Relaxed structures: F-43m BeTe(110) on P3221 SiO2(10-10)

5 cells of BeTe(110) on 4 of SiO2(10-10), with [001] along [0001]; the film is strained by −2.3% and −4.6% in the plane and +2.3% along its normal. The learned potential PET-MAD placed the film on the substrate, for up to three pairs of terminations. DFT then relaxed up to 6 Å on each side of the interface, with the rest of the substrate held and the rest of the film rigid, and the same atoms of each slab alone.

The interface (50 Be, 120 O, 60 Si and 50 Te atoms), relaxed in r2SCAN+rVV10:
280
Lattice="0 5.3827 0 -19.496 0 0 0 0 56" pbc="T T F"
O -15.023 4.505 7.377
O -10.149 4.505 7.377
O -5.275 4.505 7.377
O -0.401 4.505 7.377
Si -14.653 3.753 8.628
Si -9.779 3.753 8.628
Si -4.905 3.753 8.628
Si -0.031 3.753 8.628
O -15.361 2.419 9.17
O -10.487 2.419 9.17
O -5.613 2.419 9.17
O -0.739 2.419 9.17
O -18.421 4.196 9.724
O -13.547 4.196 9.724
O -8.673 4.196 9.724
O -3.799 4.196 9.724
O -17.368 1.178 10.314
O -12.494 1.178 10.314
O -7.62 1.178 10.314
O -2.746 1.178 10.314
Si -15.901 1.794 10.56
Si -11.027 1.794 10.56
Si -6.153 1.794 10.56
Si -1.279 1.794 10.56
Si -18.336 5.38 10.836
Si -13.462 5.38 10.836
Si -8.588 5.38 10.836
Si -3.714 5.38 10.836
O -14.941 0.599 11.066
O -10.067 0.599 11.066
O -5.193 0.599 11.066
O -0.319 0.599 11.066
O -15.934 2.972 11.662
O -11.06 2.972 11.662
O -6.186 2.972 11.662
O -1.312 2.972 11.662
O -17.8 4.76 12.219
O -12.926 4.76 12.219
O -8.052 4.76 12.219
O -3.178 4.76 12.219
Si -16.877 3.579 12.823
Si -12.003 3.579 12.823
Si -7.129 3.579 12.823
Si -2.255 3.579 12.823
O -17.82 2.396 13.387
O -12.946 2.396 13.387
O -8.072 2.396 13.387
O -3.198 2.396 13.387
O -15.952 4.193 13.988
O -11.078 4.193 13.988
O -6.204 4.193 13.988
O -1.33 4.193 13.988
O -14.967 1.19 14.556
O -10.093 1.19 14.556
O -5.219 1.19 14.556
O -0.345 1.19 14.556
Si -18.364 1.794 14.782
Si -13.49 1.794 14.782
Si -8.616 1.794 14.782
Si -3.742 1.794 14.782
Si -15.927 0 15.082
Si -11.053 0 15.082
Si -6.179 0 15.082
Si -1.305 0 15.082
O -17.404 0.604 15.308
O -12.53 0.604 15.308
O -7.656 0.604 15.308
O -2.782 0.604 15.308
O -18.389 2.984 15.876
O -13.515 2.984 15.876
O -8.641 2.984 15.876
O -3.767 2.984 15.876
O -15.384 4.779 16.474
O -10.51 4.779 16.474
O -5.636 4.779 16.474
O -0.762 4.779 16.474
Si -19.323 3.588 17.042
Si -14.449 3.588 17.042
Si -9.575 3.588 17.042
Si -4.701 3.588 17.042
O -15.384 2.398 17.611
O -10.51 2.398 17.611
O -5.636 2.398 17.611
O -0.762 2.398 17.611
O -18.389 4.193 18.209
O -13.515 4.193 18.209
O -8.641 4.193 18.209
O -3.767 4.193 18.209
O -17.404 1.19 18.777
O -12.53 1.19 18.777
O -7.656 1.19 18.777
O -2.782 1.19 18.777
Si -15.927 1.794 19.003
Si -11.053 1.794 19.003
Si -6.179 1.794 19.003
Si -1.305 1.794 19.003
Si -18.364 0 19.303
Si -13.49 0 19.303
Si -8.616 0 19.303
Si -3.742 0 19.303
O -14.967 0.604 19.529
O -10.093 0.604 19.529
O -5.219 0.604 19.529
O -0.345 0.604 19.529
O -15.952 2.984 20.097
O -11.078 2.984 20.097
O -6.204 2.984 20.097
O -1.33 2.984 20.097
O -17.821 4.779 20.695
O -12.947 4.779 20.695
O -8.073 4.779 20.695
O -3.199 4.779 20.695
Si -16.886 3.588 21.263
Si -12.012 3.588 21.263
Si -7.138 3.588 21.263
Si -2.264 3.588 21.263
O -17.821 2.398 21.832
O -12.947 2.398 21.832
O -8.073 2.398 21.832
O -3.199 2.398 21.832
O -15.952 4.193 22.429
O -11.078 4.193 22.429
O -6.204 4.193 22.429
O -1.33 4.193 22.429
O -14.967 1.19 22.998
O -10.093 1.19 22.998
O -5.219 1.19 22.998
O -0.345 1.19 22.998
Si -18.364 1.794 23.224
Si -13.49 1.794 23.224
Si -8.616 1.794 23.224
Si -3.742 1.794 23.224
Si -11.052 0.005 23.517
Si -6.187 0.018 23.502
Si -15.904 5.376 23.532
Si -1.296 5.379 23.529
O -17.383 0.607 23.748
O -7.669 0.595 23.736
O -2.767 0.615 23.75
O -12.538 0.594 23.755
O -13.432 3.031 24.241
O -8.66 2.989 24.293
O -3.871 2.916 24.387
O -18.496 2.873 24.466
O -15.281 4.785 24.904
O -10.463 4.806 24.901
O -0.742 4.783 24.919
O -5.585 4.873 24.89
Si -9.664 3.51 25.43
Si -14.304 3.61 25.448
Si -4.923 3.525 25.457
Si -19.42 3.574 25.617
O -10.727 2.371 25.835
O -6.157 2.553 25.837
O -15.226 2.418 26.002
O -0.981 2.545 26.304
O -13.211 4.085 26.567
O -8.768 3.818 26.745
O -4.11 3.897 26.81
O -18.491 4.281 26.794
O -7.549 0.66 27.001
O -17.204 1.274 27.098
O -2.368 0.373 27.243
O -12.622 1.237 27.174
Si -6.347 1.724 27.218
O -4.907 1.003 27.334
Si -11.086 1.748 27.279
Si -15.655 1.666 27.354
O -10.203 0.417 27.5
O -14.968 0.206 27.555
Si -1.427 1.662 27.616
Si -8.739 5.174 27.615
Si -3.848 5.249 27.648
Si -13.392 5.292 27.621
Si -18.205 0.191 27.727
O -19.488 1.051 28.113
O -6.681 2.528 28.53
O -10.862 2.7 28.509
O -15.277 2.496 28.639
O -2.212 2.436 28.745
Be -6.645 3.218 29.819
Be -10.773 3.296 29.842
Be -14.983 3.251 29.857
Te -16.925 4.803 29.943
Be -2.62 3.052 30.041
Te -12.883 4.613 29.996
Te -4.613 4.558 30.017
Te -8.674 4.601 30.064
Te -1.094 4.793 30.385
Be -18.731 3.601 30.737
Be -12.814 0.699 32.029
Be -8.788 0.696 32.05
Te -10.804 2.012 32.01
Te -6.783 1.991 32.038
Be -4.843 0.573 32.088
Be -16.707 0.66 32.142
Te -14.79 2.051 32.056
Te -2.968 1.977 32.225
Te -18.635 1.962 32.34
Be -1.089 0.594 32.374
Be -14.693 3.299 34.147
Be -10.794 3.301 34.102
Be -6.877 3.273 34.118
Te -12.753 4.709 34.086
Te -8.831 4.692 34.092
Be -3.024 3.301 34.202
Te -16.627 4.693 34.157
Te -4.954 4.68 34.158
Be -18.578 3.346 34.271
Te -1.058 4.636 34.3
Be -16.644 0.611 36.207
Be -12.745 0.611 36.207
Be -8.846 0.611 36.207
Be -4.946 0.611 36.207
Be -1.047 0.611 36.207
Te -18.594 1.992 36.206
Te -14.694 1.992 36.206
Te -10.795 1.992 36.206
Te -6.896 1.992 36.206
Te -2.997 1.992 36.206
Be -18.594 3.303 38.249
Be -14.694 3.303 38.249
Be -10.795 3.303 38.249
Be -6.896 3.303 38.249
Be -2.997 3.303 38.249
Te -16.644 4.684 38.248
Te -12.745 4.684 38.248
Te -8.846 4.684 38.248
Te -4.946 4.684 38.248
Te -1.047 4.684 38.248
Be -16.644 0.611 40.291
Be -12.745 0.611 40.291
Be -8.846 0.611 40.291
Be -4.946 0.611 40.291
Be -1.047 0.611 40.291
Te -18.594 1.992 40.291
Te -14.694 1.992 40.291
Te -10.795 1.992 40.291
Te -6.896 1.992 40.291
Te -2.997 1.992 40.291
Be -18.594 3.303 42.334
Be -14.694 3.303 42.334
Be -10.795 3.303 42.334
Be -6.896 3.303 42.334
Be -2.997 3.303 42.334
Te -16.644 4.684 42.333
Te -12.745 4.684 42.333
Te -8.846 4.684 42.333
Te -4.946 4.684 42.333
Te -1.047 4.684 42.333
Be -16.643 0.625 44.338
Be -12.744 0.625 44.338
Be -8.845 0.625 44.338
Be -4.945 0.625 44.338
Be -1.046 0.625 44.338
Te -18.593 2.007 44.382
Te -14.693 2.007 44.382
Te -10.794 2.007 44.382
Te -6.895 2.007 44.382
Te -2.996 2.007 44.382
Te -16.642 4.694 46.367
Te -12.743 4.694 46.367
Te -8.843 4.694 46.367
Te -4.944 4.694 46.367
Te -1.045 4.694 46.367
Be -18.592 3.289 46.485
Be -14.693 3.289 46.485
Be -10.794 3.289 46.485
Be -6.895 3.289 46.485
Be -2.995 3.289 46.485
Be -16.641 1.045 47.967
Be -12.742 1.045 47.967
Be -8.843 1.045 47.967
Be -4.944 1.045 47.967
Be -1.044 1.045 47.967
Te -18.591 2.146 48.648
Te -14.692 2.146 48.648
Te -10.793 2.146 48.648
Te -6.893 2.146 48.648
Te -2.994 2.146 48.648

The strained slab of F-43m BeTe(110) alone (50 Be and 50 Te atoms), relaxed in r2SCAN+rVV10:
100
Lattice="0 5.3827 0 -19.496 0 0 0 0 32" pbc="T T F"
Te -16.644 4.826 6.614
Te -12.745 4.826 6.613
Te -8.845 4.826 6.613
Te -4.946 4.826 6.613
Te -1.047 4.826 6.613
Be -18.593 3.712 7.279
Be -14.694 3.713 7.28
Be -10.795 3.712 7.279
Be -6.896 3.712 7.279
Be -2.997 3.712 7.279
Be -16.644 0.597 8.783
Be -12.745 0.598 8.783
Be -8.845 0.597 8.782
Be -4.946 0.597 8.783
Be -1.047 0.598 8.782
Te -18.593 1.995 8.891
Te -14.694 1.995 8.891
Te -10.795 1.994 8.891
Te -6.896 1.994 8.891
Te -2.997 1.994 8.891
Be -18.594 3.311 10.926
Be -14.695 3.311 10.926
Be -10.795 3.311 10.926
Be -6.896 3.311 10.926
Be -2.997 3.311 10.926
Te -16.644 4.696 10.88
Te -12.745 4.697 10.88
Te -8.846 4.697 10.88
Te -4.947 4.697 10.88
Te -1.048 4.697 10.88
Be -16.645 0.609 12.938
Be -12.745 0.609 12.938
Be -8.846 0.609 12.938
Be -4.947 0.609 12.938
Be -1.048 0.609 12.938
Te -18.594 1.99 12.938
Te -14.695 1.99 12.938
Te -10.796 1.99 12.938
Te -6.897 1.99 12.938
Te -2.997 1.99 12.938
Be -18.594 3.3 14.981
Be -14.695 3.3 14.981
Be -10.796 3.3 14.981
Be -6.897 3.3 14.981
Be -2.997 3.3 14.981
Te -16.645 4.681 14.98
Te -12.745 4.681 14.98
Te -8.846 4.681 14.98
Te -4.947 4.681 14.98
Te -1.048 4.681 14.98
Be -16.645 0.609 17.023
Be -12.745 0.609 17.023
Be -8.846 0.609 17.023
Be -4.947 0.609 17.023
Be -1.048 0.609 17.023
Te -18.594 1.99 17.023
Te -14.695 1.99 17.023
Te -10.796 1.99 17.023
Te -6.897 1.99 17.023
Te -2.997 1.99 17.023
Be -18.594 3.3 19.065
Be -14.695 3.3 19.065
Be -10.796 3.3 19.065
Be -6.897 3.3 19.065
Be -2.997 3.3 19.065
Te -16.645 4.681 19.065
Te -12.745 4.681 19.065
Te -8.846 4.681 19.065
Te -4.947 4.681 19.065
Te -1.048 4.681 19.065
Be -16.644 0.623 21.07
Be -12.745 0.623 21.07
Be -8.845 0.623 21.07
Be -4.946 0.623 21.07
Be -1.047 0.623 21.07
Te -18.593 2.005 21.113
Te -14.694 2.005 21.113
Te -10.795 2.005 21.113
Te -6.896 2.005 21.113
Te -2.996 2.005 21.113
Te -16.642 4.692 23.099
Te -12.743 4.692 23.099
Te -8.844 4.692 23.099
Te -4.945 4.692 23.099
Te -1.046 4.692 23.099
Be -18.593 3.286 23.217
Be -14.694 3.286 23.217
Be -10.794 3.286 23.217
Be -6.895 3.286 23.217
Be -2.996 3.286 23.217
Be -16.642 1.043 24.699
Be -12.743 1.043 24.699
Be -8.844 1.043 24.699
Be -4.944 1.043 24.699
Be -1.045 1.043 24.699
Te -18.592 2.143 25.38
Te -14.692 2.143 25.38
Te -10.793 2.143 25.38
Te -6.894 2.143 25.38
Te -2.995 2.143 25.38

The interface (50 Be, 120 O, 60 Si and 50 Te atoms), relaxed in r2SCAN+rVV10:
280
Lattice="0 5.3827 0 -19.496 0 0 0 0 53.76" pbc="T T F"
O -18.512 3.945 6.627
O -13.638 3.945 6.627
O -8.764 3.945 6.627
O -3.89 3.945 6.627
O -16.743 0.761 6.866
O -11.87 0.761 6.866
O -6.995 0.761 6.866
O -2.122 0.761 6.866
Si -18.028 5.165 7.416
Si -13.154 5.165 7.416
Si -8.28 5.165 7.416
Si -3.406 5.165 7.416
Si -15.658 1.584 7.634
Si -10.784 1.584 7.634
Si -5.91 1.584 7.634
Si -1.036 1.584 7.634
O -19.09 1.032 7.723
O -14.216 1.032 7.723
O -9.342 1.032 7.723
O -4.468 1.032 7.723
O -15.938 2.802 8.579
O -11.064 2.802 8.579
O -6.19 2.802 8.579
O -1.316 2.802 8.579
O -17.526 4.863 8.981
O -12.652 4.863 8.981
O -7.778 4.863 8.981
O -2.904 4.863 8.981
Si -16.86 3.586 9.676
Si -11.986 3.586 9.676
Si -7.112 3.586 9.676
Si -2.238 3.586 9.676
O -17.87 2.469 10.251
O -12.996 2.469 10.251
O -8.122 2.469 10.251
O -3.248 2.469 10.251
O -15.924 4.16 10.862
O -11.05 4.16 10.862
O -6.176 4.16 10.862
O -1.302 4.16 10.862
O -14.964 1.18 11.385
O -10.09 1.18 11.385
O -5.216 1.18 11.385
O -0.342 1.18 11.385
Si -18.367 1.802 11.63
Si -13.493 1.802 11.63
Si -8.619 1.802 11.63
Si -3.745 1.802 11.63
Si -15.927 0 11.931
Si -11.053 0 11.931
Si -6.179 0 11.931
Si -1.305 0 11.931
O -17.404 0.604 12.157
O -12.53 0.604 12.157
O -7.656 0.604 12.157
O -2.782 0.604 12.157
O -18.389 2.984 12.725
O -13.515 2.984 12.725
O -8.641 2.984 12.725
O -3.767 2.984 12.725
O -15.384 4.779 13.323
O -10.51 4.779 13.323
O -5.636 4.779 13.323
O -0.762 4.779 13.323
Si -19.323 3.588 13.892
Si -14.449 3.588 13.892
Si -9.575 3.588 13.892
Si -4.701 3.588 13.892
O -15.384 2.398 14.46
O -10.51 2.398 14.46
O -5.636 2.398 14.46
O -0.762 2.398 14.46
O -18.389 4.193 15.058
O -13.515 4.193 15.058
O -8.641 4.193 15.058
O -3.767 4.193 15.058
O -17.404 1.19 15.626
O -12.53 1.19 15.626
O -7.656 1.19 15.626
O -2.782 1.19 15.626
Si -15.927 1.794 15.852
Si -11.053 1.794 15.852
Si -6.179 1.794 15.852
Si -1.305 1.794 15.852
Si -18.364 0 16.152
Si -13.49 0 16.152
Si -8.616 0 16.152
Si -3.742 0 16.152
O -14.967 0.604 16.378
O -10.093 0.604 16.378
O -5.219 0.604 16.378
O -0.345 0.604 16.378
O -15.952 2.984 16.946
O -11.078 2.984 16.946
O -6.204 2.984 16.946
O -1.33 2.984 16.946
O -17.821 4.779 17.544
O -12.947 4.779 17.544
O -8.073 4.779 17.544
O -3.199 4.779 17.544
Si -16.886 3.588 18.113
Si -12.012 3.588 18.113
Si -7.138 3.588 18.113
Si -2.264 3.588 18.113
O -17.821 2.398 18.681
O -12.947 2.398 18.681
O -8.073 2.398 18.681
O -3.199 2.398 18.681
O -15.952 4.193 19.279
O -11.078 4.193 19.279
O -6.204 4.193 19.279
O -1.33 4.193 19.279
O -14.967 1.19 19.847
O -10.093 1.19 19.847
O -5.219 1.19 19.847
O -0.345 1.19 19.847
Si -18.364 1.794 20.073
Si -13.49 1.794 20.073
Si -8.616 1.794 20.073
Si -3.742 1.794 20.073
Si -15.927 0 20.373
Si -11.053 0 20.373
Si -6.179 0 20.373
Si -1.305 0 20.373
O -17.404 0.604 20.599
O -12.53 0.604 20.599
O -7.656 0.604 20.599
O -2.782 0.604 20.599
O -18.389 2.984 21.167
O -13.515 2.984 21.167
O -8.641 2.984 21.167
O -3.767 2.984 21.167
O -0.752 4.747 21.761
O -15.37 4.793 21.767
O -10.498 4.811 21.767
O -5.65 4.793 21.764
Si -14.363 3.663 22.337
Si -9.523 3.653 22.32
Si -4.629 3.684 22.332
Si -19.182 3.706 22.419
O -15.218 2.458 22.982
O -10.429 2.488 22.957
O -5.504 2.594 23.132
O -3.572 4.443 23.266
O -18.146 4.545 23.342
O -0.479 2.677 23.424
O -13.313 4.337 23.357
O -8.486 4.3 23.361
O -7.489 1.214 24.174
O -12.402 1.326 24.183
O -2.447 1.159 24.314
O -17.144 1.431 24.37
Si -15.596 1.885 24.435
Si -10.897 1.868 24.36
Si -8.505 0.012 24.538
Si -3.566 0.024 24.55
Si -6.041 1.863 24.46
Si -13.276 0.019 24.566
Si -18.001 0.089 24.671
Si -1.021 1.827 24.704
O -14.77 0.557 24.838
O -9.981 0.604 24.752
O -5.006 0.686 24.833
O -19.475 0.647 25.094
O -10.744 3.009 25.498
O -15.247 3.071 25.48
O -6.159 2.915 25.69
O -3.291 4.445 25.802
O -17.286 4.607 25.83
O -8.123 4.639 25.893
O -12.687 4.696 25.878
O -1.344 2.726 26.05
Si -11.75 3.611 26.624
Si -16.194 3.699 26.648
Si -7.309 3.499 26.683
Si -2.689 3.318 26.766
O -3.724 2.215 27.259
O -8.221 2.346 27.275
O -12.557 2.436 27.315
O -16.815 2.494 27.463
Be -12.627 1.337 28.319
Be -8.44 1.296 28.315
Be -4.298 1.3 28.301
Te -10.653 5.132 28.391
Te -14.797 5.181 28.359
Be -16.719 1.432 28.527
Te -6.498 5.103 28.499
Te -18.455 5.098 28.63
Te -2.679 4.935 28.779
Be -0.788 0.825 29.207
Te -8.71 2.402 30.548
Be -10.692 3.808 30.51
Be -14.623 3.886 30.518
Te -4.792 2.313 30.586
Te -12.675 2.432 30.562
Be -6.715 3.775 30.581
Te -16.516 2.47 30.719
Be -18.403 3.905 30.7
Te -0.868 2.473 30.816
Be -2.886 3.698 30.822
Be -12.611 1.15 32.636
Be -8.715 1.121 32.633
Te -14.539 5.127 32.642
Te -10.665 5.11 32.608
Te -6.766 5.084 32.642
Be -16.472 1.137 32.698
Be -4.832 1.089 32.688
Te -18.428 5.145 32.745
Te -2.87 5.125 32.728
Be -0.888 1.079 32.764
Te -16.503 2.426 34.717
Te -12.604 2.426 34.717
Te -8.705 2.426 34.717
Te -4.806 2.426 34.717
Te -0.907 2.426 34.717
Be -18.453 3.808 34.718
Be -14.554 3.808 34.718
Be -10.655 3.808 34.718
Be -6.755 3.808 34.718
Be -2.856 3.808 34.718
Be -16.503 1.116 36.76
Be -12.604 1.116 36.76
Be -8.705 1.116 36.76
Be -4.806 1.116 36.76
Be -0.907 1.116 36.76
Te -18.453 5.118 36.76
Te -14.554 5.118 36.76
Te -10.655 5.118 36.76
Te -6.755 5.118 36.76
Te -2.856 5.118 36.76
Te -16.503 2.426 38.802
Te -12.604 2.426 38.802
Te -8.705 2.426 38.802
Te -4.806 2.426 38.802
Te -0.907 2.426 38.802
Be -18.453 3.808 38.802
Be -14.554 3.808 38.802
Be -10.655 3.808 38.802
Be -6.755 3.808 38.802
Be -2.856 3.808 38.802
Be -16.503 1.116 40.845
Be -12.604 1.116 40.845
Be -8.705 1.116 40.845
Be -4.806 1.116 40.845
Be -0.907 1.116 40.845
Te -18.453 5.118 40.844
Te -14.554 5.118 40.844
Te -10.655 5.118 40.844
Te -6.755 5.118 40.844
Te -2.856 5.118 40.844
Be -18.452 3.794 42.849
Be -14.553 3.794 42.849
Be -10.654 3.794 42.849
Be -6.755 3.794 42.849
Be -2.855 3.794 42.849
Te -16.503 2.412 42.893
Te -12.603 2.412 42.893
Te -8.704 2.412 42.893
Te -4.805 2.412 42.893
Te -0.906 2.412 42.893
Te -18.451 5.107 44.878
Te -14.552 5.107 44.878
Te -10.652 5.107 44.878
Te -6.753 5.107 44.878
Te -2.854 5.107 44.878
Be -16.502 1.13 44.996
Be -12.603 1.13 44.996
Be -8.704 1.13 44.996
Be -4.804 1.13 44.996
Be -0.905 1.13 44.996
Be -18.45 3.374 46.478
Be -14.551 3.374 46.478
Be -10.652 3.374 46.478
Be -6.753 3.374 46.478
Be -2.854 3.374 46.478
Te -16.501 2.273 47.16
Te -12.602 2.273 47.16
Te -8.703 2.273 47.16
Te -4.803 2.273 47.16
Te -0.904 2.273 47.16
